Relaxed surfaces of YSb3Se6 (P21/m)

Miller indices refer to the conventional cell with roughly a = 12.1 Å, b = 4.0 Å, c = 12.3 Å, beta = 105.1°. A slab's termination, or an adsorbate's site, needn't be the most stable one. Unless it was free, the lattice is the bulk crystal's, which may come from another functional.

A (001) slab (6 Sb, 12 Se and 2 Y atoms), relaxed in r2SCAN+rVV10:
20
Lattice="3.966 0 0 0 11.8381 0 0 0 28.7206" pbc="T T F"
Se 0.991 8.236 7.728
Se 2.974 11.239 9.071
Sb 2.974 8.616 9.408
Sb 0.991 0.21 10.866
Se 0.991 3.615 11.758
Se 0.991 9.714 11.938
Sb 2.974 5.298 12.374
Se 2.974 0.695 13.053
Se 0.991 7.442 13.944
Y 2.974 9.709 14.118
Y 0.991 2.13 14.603
Se 2.974 4.396 14.777
Se 0.991 11.143 15.668
Sb 0.991 6.54 16.347
Se 2.974 2.124 16.782
Se 2.974 8.223 16.963
Sb 2.974 11.629 17.855
Sb 0.991 3.222 19.313
Se 0.991 0.599 19.649
Se 2.974 3.602 20.992

A (10-1) slab (12 Sb, 24 Se and 4 Y atoms), relaxed in r2SCAN+rVV10:
40
Lattice="3.966 0 0 0 15.1058 0 0 0 35.1343" pbc="T T F"
Sb 0.991 9.58 7.785
Se 2.974 7.974 8.487
Se 0.991 3.376 9.839
Se 0.991 10.876 9.939
Sb 2.974 5.184 10.517
Se 2.974 0.393 11.085
Y 2.974 9.31 11.536
Se 0.991 7.205 11.589
Sb 0.991 1.858 12.083
Se 2.974 4.451 12.985
Se 0.991 10.983 13.004
Sb 2.974 13.428 13.64
Se 2.974 8.3 14.343
Y 0.991 6.161 14.418
Se 0.991 14.964 14.55
Sb 0.991 10.24 15.493
Se 2.974 4.598 16.034
Se 2.974 12.136 16.008
Sb 0.991 2.157 16.87
Se 0.991 7.421 17.284
Se 2.974 0.666 17.85
Sb 2.974 5.93 18.264
Se 0.991 3.489 19.1
Se 0.991 11.056 19.126
Sb 2.974 12.953 19.641
Se 2.974 8.228 20.585
Y 2.974 1.926 20.717
Se 0.991 14.892 20.791
Sb 0.991 9.765 21.495
Se 0.991 3.635 22.15
Se 2.974 12.21 22.131
Sb 2.974 6.229 23.051
Se 2.974 0.882 23.546
Y 0.991 13.883 23.598
Se 0.991 7.694 24.049
Sb 0.991 2.902 24.617
Se 2.974 12.317 25.195
Se 2.974 4.711 25.295
Se 0.991 0.113 26.648
Sb 2.974 13.613 27.349

A (10-2) slab (12 Sb, 24 Se and 4 Y atoms), relaxed in r2SCAN+rVV10:
40
Lattice="3.966 0 0 0 24.3133 0 0 0 30.066" pbc="T T F"
Se 0.991 11.251 8.054
Se 2.974 7.958 8.209
Se 2.974 16.133 8.544
Sb 0.991 17.885 8.545
Sb 2.974 12.76 9.315
Sb 0.991 9.057 9.537
Se 0.991 18.218 11.037
Se 0.991 14.179 11.059
Se 2.974 11.148 11.3
Y 2.974 16.135 11.875
Se 0.991 0.592 12.973
Y 0.991 12.126 13.272
Se 2.974 21.595 13.313
Sb 0.991 7.411 13.441
Se 2.974 5.625 13.579
Se 0.991 17.073 13.852
Se 2.974 10.005 14.066
Se 2.974 14.069 14.063
Sb 2.974 2.102 14.179
Sb 0.991 22.753 14.671
Sb 2.974 19.148 15.395
Sb 0.991 15.487 15.887
Se 0.991 3.519 16.003
Se 0.991 7.583 16
Se 2.974 0.516 16.214
Se 0.991 11.963 16.487
Sb 2.974 10.177 16.625
Y 2.974 5.462 16.794
Se 0.991 20.307 16.753
Se 2.974 16.996 17.093
Y 0.991 1.454 18.191
Se 0.991 6.441 18.766
Se 2.974 3.41 19.007
Se 2.974 23.684 19.029
Sb 2.974 8.532 20.529
Sb 0.991 4.829 20.751
Se 0.991 1.456 21.522
Sb 2.974 24.017 21.52
Se 0.991 9.63 21.857
Se 2.974 6.338 22.012

A (100) slab (6 Sb, 12 Se and 2 Y atoms), relaxed in r2SCAN+rVV10:
20
Lattice="3.966 0 0 0 12.063 0 0 0 24.8411" pbc="T T F"
Se 0.991 5.855 7.718
Sb 0.991 9.235 7.686
Se 0.991 11.759 8.047
Sb 2.974 4.295 8.505
Se 2.974 8.863 9.387
Se 0.991 2.088 9.94
Y 2.974 11.961 10.225
Se 2.974 5.162 10.991
Se 0.991 10.655 11.965
Sb 0.991 3.482 12.099
Sb 2.974 8.581 12.742
Se 2.974 1.408 12.876
Se 0.991 6.901 13.85
Y 0.991 0.102 14.616
Se 2.974 9.975 14.901
Se 0.991 3.2 15.454
Sb 0.991 7.768 16.336
Se 2.974 0.304 16.794
Se 2.974 6.208 17.124
Sb 2.974 2.828 17.155
